Relaxed structures: P4/mmm PdHg(110) on C2/m Al2O3(100)

5 cells of PdHg(110) on 5 of Al2O3(100), with [1-11] along [001]; the film is strained by +4.6% and −4.2% in the plane and +0.3% along its normal. The learned potential PET-MAD placed the film on the substrate, for up to three pairs of terminations. DFT then relaxed up to 6 Å on each side of the interface, with the rest of the substrate held and the rest of the film rigid, and the same atoms of each slab alone.

The interface (80 Al, 30 Hg, 120 O and 30 Pd atoms), relaxed in r2SCAN+rVV10:
260
Lattice="0 5.6097 0 -14.5143 0 0 0 0 48" pbc="T T F"
O -13.062 1.139 6.623
O -10.16 1.139 6.623
O -7.257 1.139 6.623
O -4.354 1.139 6.623
O -1.451 1.139 6.623
O -13.063 4.311 6.648
O -10.161 4.311 6.648
O -7.258 4.311 6.648
O -4.355 4.311 6.648
O -1.452 4.311 6.648
Al -11.611 5.534 6.882
Al -8.708 5.534 6.882
Al -5.805 5.534 6.882
Al -2.903 5.534 6.882
Al 0 5.534 6.882
Al -13.062 2.719 7.462
Al -10.159 2.719 7.462
Al -7.256 2.719 7.462
Al -4.354 2.719 7.462
Al -1.451 2.719 7.462
O -11.611 2.703 8.477
O -8.708 2.703 8.477
O -5.805 2.703 8.477
O -2.902 2.703 8.477
O 0.001 2.703 8.477
O -11.611 5.559 8.701
O -8.708 5.559 8.701
O -5.805 5.559 8.701
O -2.902 5.559 8.701
O 0.001 5.559 8.701
Al -13.062 5.522 9.667
Al -10.159 5.522 9.667
Al -7.257 5.522 9.667
Al -4.354 5.522 9.667
Al -1.451 5.522 9.667
Al -11.611 2.798 10.358
Al -8.708 2.798 10.358
Al -5.805 2.798 10.358
Al -2.902 2.798 10.358
Al 0.001 2.798 10.358
O -13.062 3.965 10.451
O -10.159 3.965 10.451
O -7.256 3.965 10.451
O -4.354 3.965 10.451
O -1.451 3.965 10.451
O -13.062 1.454 10.556
O -10.159 1.454 10.556
O -7.256 1.454 10.556
O -4.353 1.454 10.556
O -1.451 1.454 10.556
O -11.611 2.636 12.304
O -8.709 2.636 12.304
O -5.806 2.636 12.304
O -2.903 2.636 12.304
O 0 2.636 12.304
O -11.611 0.106 12.432
O -8.709 0.106 12.432
O -5.806 0.106 12.432
O -2.903 0.106 12.432
O 0 0.106 12.432
Al -13.063 1.284 12.474
Al -10.16 1.284 12.474
Al -7.257 1.284 12.474
Al -4.354 1.284 12.474
Al -1.451 1.284 12.474
Al -11.611 4.162 13.242
Al -8.709 4.162 13.242
Al -5.806 4.162 13.242
Al -2.903 4.162 13.242
Al 0 4.162 13.242
O -13.063 4.113 14.224
O -10.16 4.113 14.224
O -7.257 4.113 14.224
O -4.354 4.113 14.224
O -1.451 4.113 14.224
O -13.063 1.406 14.333
O -10.16 1.406 14.333
O -7.257 1.406 14.333
O -4.354 1.406 14.333
O -1.451 1.406 14.333
Al -11.611 1.357 15.315
Al -8.709 1.357 15.315
Al -5.806 1.357 15.315
Al -2.903 1.357 15.315
Al 0 1.357 15.315
Al -13.063 4.235 16.083
Al -10.16 4.235 16.083
Al -7.257 4.235 16.083
Al -4.354 4.235 16.083
Al -1.451 4.235 16.083
O -11.611 5.413 16.125
O -8.709 5.413 16.125
O -5.806 5.413 16.125
O -2.903 5.413 16.125
O 0 5.413 16.125
O -11.611 2.883 16.253
O -8.709 2.883 16.253
O -5.806 2.883 16.253
O -2.903 2.883 16.253
O 0 2.883 16.253
O -13.063 4.061 18.006
O -10.16 4.061 18.006
O -7.257 4.061 18.006
O -4.354 4.061 18.006
O -1.451 4.061 18.006
O -13.063 1.531 18.134
O -10.16 1.531 18.134
O -7.257 1.531 18.134
O -4.354 1.531 18.134
O -1.451 1.531 18.134
Al -11.611 2.709 18.176
Al -8.709 2.709 18.176
Al -5.806 2.709 18.176
Al -2.903 2.709 18.176
Al 0 2.709 18.176
Al -13.063 5.587 18.944
Al -10.16 5.587 18.944
Al -7.257 5.587 18.944
Al -4.354 5.587 18.944
Al -1.451 5.587 18.944
O -11.611 5.538 19.926
O -8.709 5.538 19.926
O -5.806 5.538 19.926
O -2.903 5.538 19.926
O 0 5.538 19.926
O -11.611 2.831 20.035
O -8.709 2.831 20.035
O -5.806 2.831 20.035
O -2.903 2.831 20.035
O 0 2.831 20.035
Al -13.063 2.782 21.017
Al -10.16 2.782 21.017
Al -7.257 2.782 21.017
Al -4.354 2.782 21.017
Al -1.451 2.782 21.017
Al -11.611 0.05 21.785
Al -8.709 0.05 21.785
Al -5.806 0.05 21.785
Al -2.903 0.05 21.785
Al 0 0.05 21.785
O -13.063 1.228 21.826
O -10.16 1.228 21.826
O -7.257 1.228 21.826
O -4.354 1.228 21.826
O -1.451 1.228 21.826
O -13.063 4.308 21.955
O -10.16 4.308 21.955
O -7.257 4.308 21.955
O -4.354 4.308 21.955
O -1.451 4.308 21.955
O -14.512 5.485 23.711
O -11.609 5.484 23.711
O -8.709 5.488 23.712
O -5.807 5.487 23.711
O -2.904 5.486 23.71
O -11.609 2.968 23.828
O -8.709 2.973 23.826
O -5.808 2.971 23.827
O -2.903 2.97 23.824
O 0.001 2.968 23.825
Al -13.063 4.137 23.899
Al -10.16 4.141 23.9
Al -7.257 4.142 23.9
Al -4.354 4.14 23.898
Al -1.45 4.139 23.898
Al -11.609 1.411 24.615
Al -8.709 1.417 24.615
Al -5.806 1.415 24.616
Al -2.903 1.415 24.615
Al 0.001 1.413 24.617
O -13.059 1.374 25.584
O -10.158 1.377 25.588
O -7.259 1.382 25.585
O -4.355 1.384 25.583
O -1.451 1.375 25.582
O -13.061 4.229 25.778
O -10.159 4.237 25.782
O -7.259 4.244 25.781
O -4.357 4.239 25.775
O -1.45 4.238 25.774
Al -11.612 4.205 26.785
Al -8.708 4.229 26.788
Al -5.805 4.222 26.785
Al -2.903 4.222 26.777
Al -0.001 4.215 26.784
Al -13.066 1.396 27.413
Al -10.162 1.402 27.417
Al -7.254 1.412 27.413
Al -4.348 1.415 27.414
Al -1.455 1.398 27.414
O -11.611 0.172 27.615
O -5.807 0.192 27.609
O -2.906 0.184 27.62
O 0 0.171 27.63
O -11.61 2.627 27.62
O -8.709 2.637 27.588
O -5.806 2.645 27.612
O -2.901 2.638 27.589
O 0.001 2.625 27.582
O -8.709 0.184 27.653
Hg -5.754 0.66 30.435
Hg -14.495 1.876 30.44
Hg -8.689 2.971 30.406
Hg -2.873 4.071 30.394
Hg -11.575 5.202 30.403
Pd -8.669 0.17 30.58
Pd -2.866 1.268 30.626
Pd -11.593 2.397 30.592
Pd -5.768 3.455 30.622
Pd -14.49 4.687 30.639
Pd -13.017 0.728 32.623
Hg -10.127 1.278 32.627
Pd -7.236 1.822 32.616
Pd -1.427 2.97 32.633
Hg -13.027 3.532 32.641
Pd -10.128 4.085 32.609
Hg -7.23 4.63 32.625
Pd -4.319 5.179 32.63
Hg -1.424 0.16 32.668
Hg -4.319 2.381 32.662
Pd -8.676 0.151 34.738
Pd -11.573 2.4 34.741
Pd -5.788 3.511 34.745
Hg -5.781 0.705 34.757
Pd -2.873 1.273 34.76
Hg -14.476 1.843 34.76
Hg -8.68 2.958 34.755
Hg -2.873 4.078 34.77
Pd -14.472 4.646 34.752
Hg -11.572 5.205 34.758
Hg -1.418 0.152 36.896
Pd -13.032 0.713 36.885
Hg -10.127 1.274 36.896
Pd -7.226 1.835 36.885
Hg -4.321 2.396 36.896
Pd -1.421 2.957 36.885
Hg -13.03 3.518 36.896
Pd -10.129 4.079 36.885
Hg -7.224 4.64 36.896
Pd -4.323 5.201 36.885
Pd -8.67 0.162 39.041
Hg -5.77 0.722 39.006
Pd -2.865 1.284 39.041
Hg -14.479 1.843 39.006
Pd -11.573 2.406 39.041
Hg -8.673 2.965 39.006
Pd -5.768 3.528 39.041
Hg -2.867 4.087 39.006
Pd -14.476 4.65 39.041
Hg -11.576 5.209 39.006
Pd -13.028 0.723 41.031
Pd -7.222 1.845 41.031
Pd -1.416 2.967 41.031
Pd -10.125 4.089 41.031
Pd -4.319 5.211 41.031
Hg -1.415 0.161 41.359
Hg -10.124 1.283 41.359
Hg -4.318 2.405 41.359
Hg -13.027 3.527 41.359
Hg -7.221 4.649 41.359

The strained slab of P4/mmm PdHg(110) alone (30 Hg and 30 Pd atoms), relaxed in r2SCAN+rVV10:
60
Lattice="0 5.6097 0 -14.5143 0 0 0 0 25.6" pbc="T T F"
Hg -5.771 0.71 7.294
Hg -14.479 1.834 7.294
Hg -8.674 2.955 7.294
Hg -2.868 4.076 7.293
Hg -11.575 5.199 7.293
Pd -8.677 0.15 7.623
Pd -2.871 1.271 7.622
Pd -11.573 2.394 7.622
Pd -5.768 3.515 7.621
Pd -14.476 4.639 7.621
Hg -1.416 0.15 9.624
Pd -13.027 0.71 9.58
Hg -10.126 1.271 9.628
Pd -7.223 1.832 9.579
Hg -4.32 2.393 9.627
Pd -1.418 2.955 9.579
Hg -13.028 3.514 9.626
Pd -10.126 4.077 9.581
Hg -7.221 4.636 9.624
Pd -4.318 5.198 9.581
Pd -8.672 0.148 11.731
Hg -5.772 0.71 11.729
Pd -2.867 1.27 11.731
Hg -14.481 1.831 11.728
Pd -11.579 2.391 11.733
Hg -8.674 2.953 11.729
Pd -5.771 3.515 11.732
Hg -2.868 4.075 11.729
Pd -14.481 4.635 11.731
Hg -11.578 5.196 11.73
Hg -1.418 0.144 13.876
Pd -13.031 0.705 13.865
Hg -10.126 1.266 13.876
Pd -7.226 1.827 13.865
Hg -4.321 2.388 13.876
Pd -1.42 2.949 13.865
Hg -13.029 3.51 13.876
Pd -10.129 4.071 13.865
Hg -7.224 4.632 13.876
Pd -4.323 5.193 13.865
Pd -8.67 0.154 16.02
Hg -5.77 0.713 15.986
Pd -2.864 1.276 16.02
Hg -14.478 1.835 15.986
Pd -11.573 2.398 16.02
Hg -8.673 2.957 15.986
Pd -5.767 3.52 16.02
Hg -2.867 4.079 15.986
Pd -14.476 4.642 16.02
Hg -11.576 5.201 15.986
Pd -13.027 0.715 18.011
Pd -7.222 1.837 18.011
Pd -1.416 2.959 18.011
Pd -10.125 4.081 18.011
Pd -4.319 5.203 18.011
Hg -1.415 0.153 18.338
Hg -10.124 1.275 18.338
Hg -4.318 2.397 18.338
Hg -13.026 3.519 18.338
Hg -7.221 4.641 18.338
